Relaxed crystal structures

TiCoNiAl (F-43m), relaxed in r2SCAN:
{"group": "F-43m", "cell": {"a": 5.856}, "sites": [["Al", "4a", 0, 0, 0], ["Ti", "4b", 0.5, 0.5, 0.5], ["Co", "4c", 0.25, 0.25, 0.25], ["Ni", "4d", 0.75, 0.75, 0.75]]}

ZrCoNiAl (F-43m), relaxed in r2SCAN:
{"group": "F-43m", "cell": {"a": 6.103}, "sites": [["Al", "4a", 0, 0, 0], ["Zr", "4b", 0.5, 0.5, 0.5], ["Co", "4c", 0.25, 0.25, 0.25], ["Ni", "4d", 0.75, 0.75, 0.75]]}

NiPdPt2 (P4/mmm), relaxed in r2SCAN:
{"group": "P4/mmm", "cell": {"a": 2.739, "c": 7.534}, "sites": [["Ni", "1a", 0, 0, 0], ["Pd", "1b", 0, 0, 0.5], ["Pt", "2h", 0.5, 0.5, 0.2294]]}

CoNi5Al2 (I4/mmm), relaxed in r2SCAN:
{"group": "I4/mmm", "cell": {"a": 5.042, "c": 6.959}, "sites": [["Co", "2a", 0, 0, 0], ["Ni", "2b", 0, 0, 0.5], ["Al", "4c", 0, 0.5, 0], ["Ni", "8f", 0.25, 0.25, 0.25]]}

Ni6ZnAl (Fm-3m), relaxed in r2SCAN:
{"group": "Fm-3m", "cell": {"a": 7.062}, "sites": [["Al", "4a", 0, 0, 0], ["Zn", "4b", 0.5, 0.5, 0.5], ["Ni", "24d", 0, 0.25, 0.25]]}

FeNi11Al4 (I4/mmm), relaxed in r2SCAN:
{"group": "I4/mmm", "cell": {"a": 7.153, "c": 6.937}, "sites": [["Fe", "2a", 0, 0, 0], ["Ni", "2b", 0, 0, 0.5], ["Ni", "4c", 0, 0.5, 0], ["Al", "8h", 0.2599, 0.2599, 0], ["Ni", "16n", 0, 0.2507, 0.2422]]}
